Relaxed structures from a DFT study of Ir(acac)(CO)2 adsorbed on Ir(111) precovered with 6.2 CH3 per nm²

They can include metastable forms and reference structures, such as a clean host or a free molecule. Learned potentials proposed many of the starting structures, and made any amorphous part.

A slab (C10H30Ir150), relaxed in rev-vdW-DF2 with the first 100 atoms held:
190
Lattice="13.643 0 0 -6.8215 11.8152 0 0 0 27.5" pbc="T T F"
Ir 1.364 0.788 6
Ir 4.093 0.788 6
Ir 6.821 0.788 6
Ir 9.55 0.788 6
Ir 12.279 0.788 6
Ir 0 3.151 6
Ir 2.729 3.151 6
Ir 5.457 3.151 6
Ir 8.186 3.151 6
Ir 10.914 3.151 6
Ir -1.364 5.514 6
Ir 1.364 5.514 6
Ir 4.093 5.514 6
Ir 6.822 5.514 6
Ir 9.55 5.514 6
Ir -2.729 7.877 6
Ir 0 7.877 6
Ir 2.729 7.877 6
Ir 5.457 7.877 6
Ir 8.186 7.877 6
Ir -4.093 10.24 6
Ir -1.364 10.24 6
Ir 1.364 10.24 6
Ir 4.093 10.24 6
Ir 6.822 10.24 6
Ir 0 0 8.228
Ir 2.729 0 8.228
Ir 5.457 0 8.228
Ir 8.186 0 8.228
Ir 10.914 0 8.228
Ir -1.364 2.363 8.228
Ir 1.364 2.363 8.228
Ir 4.093 2.363 8.228
Ir 6.822 2.363 8.228
Ir 9.55 2.363 8.228
Ir -2.729 4.726 8.228
Ir 0 4.726 8.228
Ir 2.729 4.726 8.228
Ir 5.457 4.726 8.228
Ir 8.186 4.726 8.228
Ir -4.093 7.089 8.228
Ir -1.364 7.089 8.228
Ir 1.364 7.089 8.228
Ir 4.093 7.089 8.228
Ir 6.821 7.089 8.228
Ir -5.457 9.452 8.228
Ir -2.729 9.452 8.228
Ir 0 9.452 8.228
Ir 2.729 9.452 8.228
Ir 5.457 9.452 8.228
Ir 0 1.575 10.456
Ir 2.729 1.575 10.456
Ir 5.457 1.575 10.456
Ir 8.186 1.575 10.456
Ir 10.914 1.575 10.456
Ir -1.364 3.938 10.456
Ir 1.364 3.938 10.456
Ir 4.093 3.938 10.456
Ir 6.822 3.938 10.456
Ir 9.55 3.938 10.456
Ir -2.729 6.301 10.456
Ir 0 6.301 10.456
Ir 2.729 6.301 10.456
Ir 5.457 6.301 10.456
Ir 8.186 6.301 10.456
Ir -4.093 8.665 10.456
Ir -1.364 8.665 10.456
Ir 1.364 8.665 10.456
Ir 4.093 8.665 10.456
Ir 6.821 8.665 10.456
Ir -5.457 11.027 10.456
Ir -2.729 11.027 10.456
Ir 0 11.027 10.456
Ir 2.729 11.027 10.456
Ir 5.457 11.027 10.456
Ir 1.364 0.788 12.684
Ir 4.093 0.788 12.684
Ir 6.821 0.788 12.684
Ir 9.55 0.788 12.684
Ir 12.279 0.788 12.684
Ir 0 3.151 12.684
Ir 2.729 3.151 12.684
Ir 5.457 3.151 12.684
Ir 8.186 3.151 12.684
Ir 10.914 3.151 12.684
Ir -1.364 5.514 12.684
Ir 1.364 5.514 12.684
Ir 4.093 5.514 12.684
Ir 6.822 5.514 12.684
Ir 9.55 5.514 12.684
Ir -2.729 7.877 12.684
Ir 0 7.877 12.684
Ir 2.729 7.877 12.684
Ir 5.457 7.877 12.684
Ir 8.186 7.877 12.684
Ir -4.093 10.24 12.684
Ir -1.364 10.24 12.684
Ir 1.364 10.24 12.684
Ir 4.093 10.24 12.684
Ir 6.822 10.24 12.684
Ir 2.725 0.013 14.906
Ir 10.921 0.004 14.931
Ir 1.371 2.367 14.931
Ir 4.079 2.358 14.904
Ir 6.818 2.376 14.906
Ir 9.558 2.353 14.906
Ir 12.27 2.354 14.904
Ir -2.732 4.739 14.906
Ir 0.008 4.716 14.906
Ir 2.72 4.717 14.904
Ir 5.464 4.73 14.931
Ir 8.172 4.721 14.904
Ir -4.087 7.093 14.931
Ir -1.378 7.085 14.904
Ir 1.361 7.102 14.906
Ir 4.1 7.079 14.906
Ir 6.813 7.08 14.904
Ir -5.45 9.443 14.906
Ir -2.737 9.443 14.904
Ir 2.715 9.448 14.904
Ir 0.006 9.456 14.931
Ir 5.454 9.465 14.906
Ir -1.357 11.806 14.906
Ir 1.356 11.806 14.904
Ir 6.808 11.811 14.904
Ir 5.447 1.582 17.049
Ir 8.182 1.564 17.049
Ir -1.369 3.927 17.049
Ir 9.539 3.944 17.049
Ir -0.01 6.308 17.049
Ir 2.724 6.29 17.049
Ir 4.082 8.671 17.049
Ir 6.818 8.653 17.049
Ir -5.468 11.034 17.049
Ir -2.733 11.016 17.049
Ir -0.011 1.57 17.064
Ir 4.081 3.933 17.064
Ir 8.175 6.296 17.064
Ir -1.376 8.659 17.064
Ir 2.717 11.023 17.064
Ir 2.734 1.559 17.214
Ir 10.903 1.591 17.213
Ir 6.826 3.922 17.214
Ir 1.353 3.954 17.213
Ir -2.724 6.285 17.214
Ir 5.446 6.317 17.213
Ir 1.37 8.648 17.213
Ir -4.104 8.68 17.212
Ir -0.011 11.043 17.213
Ir 5.462 11.011 17.214
C 2.853 1.344 19.322
C 10.773 1.8 19.32
C 6.944 3.705 19.321
C 1.218 4.162 19.32
C -2.603 6.069 19.322
C 5.316 6.527 19.32
C 1.49 8.434 19.321
C -4.235 8.888 19.32
C 5.581 10.794 19.321
C -0.144 11.253 19.32
H 3.384 0.421 19.597
H 6.163 0.37 19.595
H 10.254 2.73 19.595
H 7.488 2.79 19.597
H 0.701 5.093 19.595
H -2.06 5.153 19.597
H 2.018 7.509 19.597
H 4.786 7.451 19.595
H -4.765 9.812 19.595
H 6.113 9.872 19.596
H 10.216 0.945 19.73
H 1.834 1.306 19.732
H 11.787 1.819 19.742
H 3.391 2.205 19.742
H 0.658 3.309 19.729
H 5.925 3.652 19.73
H 2.232 4.18 19.743
H 7.469 4.573 19.744
H 4.771 5.666 19.732
H 10.021 6.017 19.732
H 6.331 6.56 19.74
H -2.077 6.936 19.743
H 8.862 8.027 19.731
H 0.471 8.4 19.732
H -3.22 8.92 19.74
H 2.032 9.293 19.741
H -0.705 10.4 19.73
H 4.562 10.754 19.732
H 0.87 11.268 19.742
H 6.118 11.655 19.742

A slab (C10H30Ir150), relaxed in rev-vdW-DF2 with the first 100 atoms held:
190
Lattice="13.643 0 0 -6.8215 11.8152 0 0 0 27.5" pbc="T T F"
Ir 1.364 0.788 6
Ir 4.093 0.788 6
Ir 6.821 0.788 6
Ir 9.55 0.788 6
Ir 12.279 0.788 6
Ir 0 3.151 6
Ir 2.729 3.151 6
Ir 5.457 3.151 6
Ir 8.186 3.151 6
Ir 10.914 3.151 6
Ir -1.364 5.514 6
Ir 1.364 5.514 6
Ir 4.093 5.514 6
Ir 6.822 5.514 6
Ir 9.55 5.514 6
Ir -2.729 7.877 6
Ir 0 7.877 6
Ir 2.729 7.877 6
Ir 5.457 7.877 6
Ir 8.186 7.877 6
Ir -4.093 10.24 6
Ir -1.364 10.24 6
Ir 1.364 10.24 6
Ir 4.093 10.24 6
Ir 6.822 10.24 6
Ir 0 0 8.228
Ir 2.729 0 8.228
Ir 5.457 0 8.228
Ir 8.186 0 8.228
Ir 10.914 0 8.228
Ir -1.364 2.363 8.228
Ir 1.364 2.363 8.228
Ir 4.093 2.363 8.228
Ir 6.822 2.363 8.228
Ir 9.55 2.363 8.228
Ir -2.729 4.726 8.228
Ir 0 4.726 8.228
Ir 2.729 4.726 8.228
Ir 5.457 4.726 8.228
Ir 8.186 4.726 8.228
Ir -4.093 7.089 8.228
Ir -1.364 7.089 8.228
Ir 1.364 7.089 8.228
Ir 4.093 7.089 8.228
Ir 6.821 7.089 8.228
Ir -5.457 9.452 8.228
Ir -2.729 9.452 8.228
Ir 0 9.452 8.228
Ir 2.729 9.452 8.228
Ir 5.457 9.452 8.228
Ir 0 1.575 10.456
Ir 2.729 1.575 10.456
Ir 5.457 1.575 10.456
Ir 8.186 1.575 10.456
Ir 10.914 1.575 10.456
Ir -1.364 3.938 10.456
Ir 1.364 3.938 10.456
Ir 4.093 3.938 10.456
Ir 6.822 3.938 10.456
Ir 9.55 3.938 10.456
Ir -2.729 6.301 10.456
Ir 0 6.301 10.456
Ir 2.729 6.301 10.456
Ir 5.457 6.301 10.456
Ir 8.186 6.301 10.456
Ir -4.093 8.665 10.456
Ir -1.364 8.665 10.456
Ir 1.364 8.665 10.456
Ir 4.093 8.665 10.456
Ir 6.821 8.665 10.456
Ir -5.457 11.027 10.456
Ir -2.729 11.027 10.456
Ir 0 11.027 10.456
Ir 2.729 11.027 10.456
Ir 5.457 11.027 10.456
Ir 1.364 0.788 12.684
Ir 4.093 0.788 12.684
Ir 6.821 0.788 12.684
Ir 9.55 0.788 12.684
Ir 12.279 0.788 12.684
Ir 0 3.151 12.684
Ir 2.729 3.151 12.684
Ir 5.457 3.151 12.684
Ir 8.186 3.151 12.684
Ir 10.914 3.151 12.684
Ir -1.364 5.514 12.684
Ir 1.364 5.514 12.684
Ir 4.093 5.514 12.684
Ir 6.822 5.514 12.684
Ir 9.55 5.514 12.684
Ir -2.729 7.877 12.684
Ir 0 7.877 12.684
Ir 2.729 7.877 12.684
Ir 5.457 7.877 12.684
Ir 8.186 7.877 12.684
Ir -4.093 10.24 12.684
Ir -1.364 10.24 12.684
Ir 1.364 10.24 12.684
Ir 4.093 10.24 12.684
Ir 6.822 10.24 12.684
Ir 2.725 0.013 14.906
Ir 10.921 0.004 14.931
Ir 1.371 2.367 14.931
Ir 4.079 2.358 14.904
Ir 6.818 2.376 14.906
Ir 9.558 2.353 14.906
Ir 12.27 2.354 14.904
Ir -2.732 4.739 14.906
Ir 0.008 4.716 14.905
Ir 2.72 4.717 14.904
Ir 5.464 4.73 14.931
Ir 8.172 4.721 14.903
Ir -4.087 7.093 14.931
Ir -1.378 7.085 14.904
Ir 1.361 7.102 14.906
Ir 4.101 7.079 14.906
Ir 6.813 7.08 14.904
Ir -5.449 9.443 14.906
Ir -2.737 9.443 14.904
Ir 2.715 9.448 14.904
Ir 0.006 9.456 14.931
Ir 5.454 9.465 14.906
Ir -1.357 11.806 14.906
Ir 1.356 11.806 14.904
Ir 6.808 11.811 14.904
Ir 5.447 1.581 17.049
Ir 8.181 1.564 17.049
Ir -1.369 3.927 17.049
Ir 9.539 3.945 17.049
Ir -0.011 6.307 17.049
Ir 2.724 6.29 17.049
Ir 4.082 8.671 17.049
Ir 6.817 8.653 17.049
Ir -5.468 11.034 17.049
Ir -2.733 11.016 17.049
Ir -0.012 1.57 17.064
Ir 4.081 3.933 17.064
Ir 8.174 6.296 17.064
Ir -1.376 8.659 17.064
Ir 2.717 11.022 17.064
Ir 2.734 1.559 17.215
Ir 10.903 1.591 17.213
Ir 6.827 3.922 17.215
Ir 1.353 3.954 17.213
Ir -2.723 6.285 17.215
Ir 5.447 6.317 17.213
Ir 1.37 8.648 17.214
Ir -4.104 8.68 17.213
Ir -0.011 11.043 17.213
Ir 5.463 11.011 17.214
C 2.851 1.344 19.322
C 10.769 1.8 19.32
C 6.942 3.706 19.322
C 1.219 4.162 19.32
C -2.606 6.069 19.322
C 5.314 6.526 19.32
C 1.488 8.431 19.321
C -4.237 8.888 19.32
C 5.58 10.796 19.322
C -0.145 11.251 19.32
H 3.385 0.423 19.598
H 6.158 0.365 19.596
H 10.248 2.729 19.595
H 7.484 2.789 19.598
H -2.07 5.148 19.597
H 0.698 5.092 19.595
H 2.021 7.509 19.596
H 4.786 7.451 19.594
H -4.759 9.817 19.595
H 6.114 9.875 19.598
H 10.213 0.944 19.73
H 1.832 1.302 19.731
H 11.783 1.821 19.743
H 3.385 2.207 19.744
H 0.663 3.307 19.729
H 5.923 3.655 19.73
H 2.233 4.184 19.743
H 7.469 4.572 19.745
H 4.767 5.666 19.731
H 10.018 6.025 19.731
H 6.329 6.557 19.741
H -2.072 6.932 19.744
H 8.851 8.032 19.73
H 0.469 8.39 19.731
H -3.223 8.91 19.743
H 2.023 9.293 19.744
H -0.702 10.396 19.73
H 4.561 10.755 19.731
H 0.869 11.27 19.743
H 6.115 11.659 19.744

A slab (C10H30Ir150), relaxed in rev-vdW-DF2 with the first 100 atoms held:
190
Lattice="13.643 0 0 -6.8215 11.8152 0 0 0 27.5" pbc="T T F"
Ir 1.364 0.788 6
Ir 4.093 0.788 6
Ir 6.821 0.788 6
Ir 9.55 0.788 6
Ir 12.279 0.788 6
Ir 0 3.151 6
Ir 2.729 3.151 6
Ir 5.457 3.151 6
Ir 8.186 3.151 6
Ir 10.914 3.151 6
Ir -1.364 5.514 6
Ir 1.364 5.514 6
Ir 4.093 5.514 6
Ir 6.822 5.514 6
Ir 9.55 5.514 6
Ir -2.729 7.877 6
Ir 0 7.877 6
Ir 2.729 7.877 6
Ir 5.457 7.877 6
Ir 8.186 7.877 6
Ir -4.093 10.24 6
Ir -1.364 10.24 6
Ir 1.364 10.24 6
Ir 4.093 10.24 6
Ir 6.822 10.24 6
Ir 0 0 8.228
Ir 2.729 0 8.228
Ir 5.457 0 8.228
Ir 8.186 0 8.228
Ir 10.914 0 8.228
Ir -1.364 2.363 8.228
Ir 1.364 2.363 8.228
Ir 4.093 2.363 8.228
Ir 6.822 2.363 8.228
Ir 9.55 2.363 8.228
Ir -2.729 4.726 8.228
Ir 0 4.726 8.228
Ir 2.729 4.726 8.228
Ir 5.457 4.726 8.228
Ir 8.186 4.726 8.228
Ir -4.093 7.089 8.228
Ir -1.364 7.089 8.228
Ir 1.364 7.089 8.228
Ir 4.093 7.089 8.228
Ir 6.821 7.089 8.228
Ir -5.457 9.452 8.228
Ir -2.729 9.452 8.228
Ir 0 9.452 8.228
Ir 2.729 9.452 8.228
Ir 5.457 9.452 8.228
Ir 0 1.575 10.456
Ir 2.729 1.575 10.456
Ir 5.457 1.575 10.456
Ir 8.186 1.575 10.456
Ir 10.914 1.575 10.456
Ir -1.364 3.938 10.456
Ir 1.364 3.938 10.456
Ir 4.093 3.938 10.456
Ir 6.822 3.938 10.456
Ir 9.55 3.938 10.456
Ir -2.729 6.301 10.456
Ir 0 6.301 10.456
Ir 2.729 6.301 10.456
Ir 5.457 6.301 10.456
Ir 8.186 6.301 10.456
Ir -4.093 8.665 10.456
Ir -1.364 8.665 10.456
Ir 1.364 8.665 10.456
Ir 4.093 8.665 10.456
Ir 6.821 8.665 10.456
Ir -5.457 11.027 10.456
Ir -2.729 11.027 10.456
Ir 0 11.027 10.456
Ir 2.729 11.027 10.456
Ir 5.457 11.027 10.456
Ir 1.364 0.788 12.684
Ir 4.093 0.788 12.684
Ir 6.821 0.788 12.684
Ir 9.55 0.788 12.684
Ir 12.279 0.788 12.684
Ir 0 3.151 12.684
Ir 2.729 3.151 12.684
Ir 5.457 3.151 12.684
Ir 8.186 3.151 12.684
Ir 10.914 3.151 12.684
Ir -1.364 5.514 12.684
Ir 1.364 5.514 12.684
Ir 4.093 5.514 12.684
Ir 6.822 5.514 12.684
Ir 9.55 5.514 12.684
Ir -2.729 7.877 12.684
Ir 0 7.877 12.684
Ir 2.729 7.877 12.684
Ir 5.457 7.877 12.684
Ir 8.186 7.877 12.684
Ir -4.093 10.24 12.684
Ir -1.364 10.24 12.684
Ir 1.364 10.24 12.684
Ir 4.093 10.24 12.684
Ir 6.822 10.24 12.684
Ir 5.457 0.008 14.904
Ir 8.187 0 14.883
Ir 10.929 0.009 14.93
Ir 1.36 2.374 14.908
Ir 4.106 2.362 14.907
Ir 6.807 2.374 14.931
Ir 9.556 2.358 14.901
Ir 12.271 2.351 14.908
Ir -2.722 4.739 14.904
Ir 0.011 4.726 14.907
Ir 2.722 4.717 14.907
Ir 5.468 4.731 14.929
Ir 8.172 4.72 14.904
Ir -4.084 7.081 14.906
Ir -1.374 7.095 14.93
Ir 1.359 7.102 14.908
Ir 4.1 7.078 14.902
Ir 6.811 7.086 14.906
Ir -2.717 9.444 14.903
Ir -0.001 9.435 14.931
Ir 2.721 9.448 14.903
Ir -5.456 9.465 14.906
Ir 5.459 9.466 14.904
Ir -4.106 11.813 14.904
Ir 6.819 11.804 14.928
Ir 9.547 3.937 17.037
Ir 4.093 8.666 17.038
Ir -2.732 11.026 17.038
Ir -0.002 1.582 17.064
Ir 2.722 1.587 17.054
Ir 8.185 1.553 17.058
Ir -1.353 3.94 17.054
Ir 4.085 3.936 17.063
Ir 0.006 6.299 17.063
Ir 2.721 6.291 17.053
Ir 8.185 6.316 17.057
Ir -4.105 8.658 17.056
Ir 6.83 8.659 17.059
Ir 0.02 11.042 17.06
Ir 2.708 11.037 17.06
Ir 5.442 1.552 17.212
Ir 10.902 1.602 17.21
Ir 1.363 3.94 17.236
Ir 6.843 3.944 17.198
Ir -2.745 6.279 17.211
Ir 5.443 6.323 17.209
Ir -1.377 8.684 17.196
Ir 1.388 8.662 17.213
Ir -5.431 11.03 17.209
Ir 5.446 11.007 17.195
C 5.276 1.343 19.317
C 10.797 1.851 19.315
C 7.153 3.934 19.297
C -2.833 6.038 19.317
C 5.278 6.524 19.315
C 1.656 8.63 19.318
C -1.528 8.956 19.295
C 5.288 10.748 19.295
C -5.175 11.07 19.315
C 1.357 3.936 19.356
H 4.713 0.44 19.591
H 10.299 2.793 19.585
H 7.707 3.035 19.599
H 7.719 4.823 19.61
H 10.279 5.116 19.595
H 4.746 7.447 19.589
H 2.721 8.603 19.588
H -2.582 8.995 19.605
H 5.774 9.812 19.606
H -1.034 9.889 19.6
H 4.232 10.716 19.598
H -4.111 11.074 19.59
H 1.176 0.164 19.718
H 10.229 1.013 19.741
H 6.286 1.274 19.743
H 11.816 1.861 19.727
H 4.756 2.22 19.727
H 2.084 3.198 19.724
H 0.354 3.675 19.723
H 1.632 4.934 19.726
H 4.724 5.665 19.719
H -1.811 5.991 19.718
H 6.288 6.556 19.745
H -3.366 6.897 19.747
H 1.165 7.739 19.731
H 1.205 9.538 19.742
H -5.651 10.179 19.746
H 6.17 3.938 19.784
H -1.037 8.105 19.782
H 5.783 11.596 19.782

A slab (C10H30Ir150), relaxed in rev-vdW-DF2 with the first 100 atoms held:
190
Lattice="13.643 0 0 -6.8215 11.8152 0 0 0 27.5" pbc="T T F"
Ir 1.364 0.788 6
Ir 4.093 0.788 6
Ir 6.821 0.788 6
Ir 9.55 0.788 6
Ir 12.279 0.788 6
Ir 0 3.151 6
Ir 2.729 3.151 6
Ir 5.457 3.151 6
Ir 8.186 3.151 6
Ir 10.914 3.151 6
Ir -1.364 5.514 6
Ir 1.364 5.514 6
Ir 4.093 5.514 6
Ir 6.822 5.514 6
Ir 9.55 5.514 6
Ir -2.729 7.877 6
Ir 0 7.877 6
Ir 2.729 7.877 6
Ir 5.457 7.877 6
Ir 8.186 7.877 6
Ir -4.093 10.24 6
Ir -1.364 10.24 6
Ir 1.364 10.24 6
Ir 4.093 10.24 6
Ir 6.822 10.24 6
Ir 0 0 8.228
Ir 2.729 0 8.228
Ir 5.457 0 8.228
Ir 8.186 0 8.228
Ir 10.914 0 8.228
Ir -1.364 2.363 8.228
Ir 1.364 2.363 8.228
Ir 4.093 2.363 8.228
Ir 6.822 2.363 8.228
Ir 9.55 2.363 8.228
Ir -2.729 4.726 8.228
Ir 0 4.726 8.228
Ir 2.729 4.726 8.228
Ir 5.457 4.726 8.228
Ir 8.186 4.726 8.228
Ir -4.093 7.089 8.228
Ir -1.364 7.089 8.228
Ir 1.364 7.089 8.228
Ir 4.093 7.089 8.228
Ir 6.821 7.089 8.228
Ir -5.457 9.452 8.228
Ir -2.729 9.452 8.228
Ir 0 9.452 8.228
Ir 2.729 9.452 8.228
Ir 5.457 9.452 8.228
Ir 0 1.575 10.456
Ir 2.729 1.575 10.456
Ir 5.457 1.575 10.456
Ir 8.186 1.575 10.456
Ir 10.914 1.575 10.456
Ir -1.364 3.938 10.456
Ir 1.364 3.938 10.456
Ir 4.093 3.938 10.456
Ir 6.822 3.938 10.456
Ir 9.55 3.938 10.456
Ir -2.729 6.301 10.456
Ir 0 6.301 10.456
Ir 2.729 6.301 10.456
Ir 5.457 6.301 10.456
Ir 8.186 6.301 10.456
Ir -4.093 8.665 10.456
Ir -1.364 8.665 10.456
Ir 1.364 8.665 10.456
Ir 4.093 8.665 10.456
Ir 6.821 8.665 10.456
Ir -5.457 11.027 10.456
Ir -2.729 11.027 10.456
Ir 0 11.027 10.456
Ir 2.729 11.027 10.456
Ir 5.457 11.027 10.456
Ir 1.364 0.788 12.684
Ir 4.093 0.788 12.684
Ir 6.821 0.788 12.684
Ir 9.55 0.788 12.684
Ir 12.279 0.788 12.684
Ir 0 3.151 12.684
Ir 2.729 3.151 12.684
Ir 5.457 3.151 12.684
Ir 8.186 3.151 12.684
Ir 10.914 3.151 12.684
Ir -1.364 5.514 12.684
Ir 1.364 5.514 12.684
Ir 4.093 5.514 12.684
Ir 6.822 5.514 12.684
Ir 9.55 5.514 12.684
Ir -2.729 7.877 12.684
Ir 0 7.877 12.684
Ir 2.729 7.877 12.684
Ir 5.457 7.877 12.684
Ir 8.186 7.877 12.684
Ir -4.093 10.24 12.684
Ir -1.364 10.24 12.684
Ir 1.364 10.24 12.684
Ir 4.093 10.24 12.684
Ir 6.822 10.24 12.684
Ir 2.727 0.007 14.902
Ir 10.908 0.007 14.906
Ir 1.374 2.37 14.926
Ir 4.081 2.358 14.9
Ir 6.821 2.379 14.907
Ir 9.558 2.358 14.9
Ir 12.27 2.358 14.901
Ir -2.733 4.74 14.905
Ir 0.008 4.716 14.907
Ir 2.722 4.718 14.901
Ir 5.468 4.732 14.936
Ir 8.169 4.731 14.914
Ir -4.093 7.096 14.935
Ir -1.379 7.085 14.901
Ir 1.36 7.102 14.903
Ir 4.106 7.082 14.902
Ir 6.815 7.094 14.934
Ir -2.739 9.443 14.909
Ir 2.716 9.445 14.907
Ir 5.466 9.444 14.909
Ir 8.186 9.431 14.937
Ir 0.007 9.457 14.928
Ir -1.356 11.807 14.903
Ir 1.353 11.805 14.9
Ir 6.822 11.811 14.883
Ir 5.449 1.58 17.048
Ir 8.191 1.56 17.047
Ir -1.37 3.919 17.048
Ir 9.548 3.94 17.05
Ir -0.011 6.307 17.047
Ir 2.719 6.297 17.041
Ir -2.727 11.028 17.045
Ir -0.011 1.56 17.061
Ir 4.08 3.92 17.056
Ir 8.179 6.299 17.076
Ir -1.362 8.66 17.058
Ir 4.078 8.676 17.05
Ir -5.47 11.049 17.053
Ir 2.728 11.025 17.063
Ir 5.448 11.048 17.06
Ir 2.733 1.559 17.221
Ir 10.912 1.573 17.234
Ir 6.839 3.916 17.215
Ir 1.355 3.955 17.206
Ir -2.722 6.275 17.21
Ir 5.427 6.292 17.203
Ir 1.371 8.647 17.22
Ir -4.072 8.68 17.206
Ir 6.798 8.691 17.206
Ir -0.008 11.045 17.209
C 2.86 1.361 19.329
C 7.026 3.648 19.312
C 1.213 4.168 19.313
C -2.592 5.989 19.31
C 5.103 6.207 19.299
C 1.47 8.426 19.326
C -3.854 8.922 19.302
C 6.628 8.963 19.302
C -0.134 11.259 19.317
C 10.874 1.618 19.352
H 6.206 0.394 19.591
H 3.435 0.466 19.608
H 7.622 2.756 19.558
H -2.089 5.042 19.56
H 0.664 5.082 19.584
H 4.579 5.281 19.576
H 4.503 7.064 19.629
H 1.954 7.478 19.604
H -2.793 8.922 19.589
H 5.572 9.003 19.601
H -4.304 9.871 19.624
H 7.115 9.899 19.608
H 10.224 0.812 19.723
H 1.844 1.278 19.739
H 11.893 1.47 19.736
H 3.358 2.247 19.746
H 10.488 2.587 19.701
H 0.683 3.298 19.725
H 6.021 3.533 19.743
H 2.225 4.222 19.738
H 7.519 4.531 19.744
H 10.035 5.969 19.728
H -2.023 6.82 19.75
H 0.45 8.438 19.735
H 2.048 9.261 19.746
H -0.724 10.428 19.729
H 0.88 11.238 19.739
H 6.081 6.228 19.795
H -4.361 8.085 19.797
H 7.117 8.115 19.797
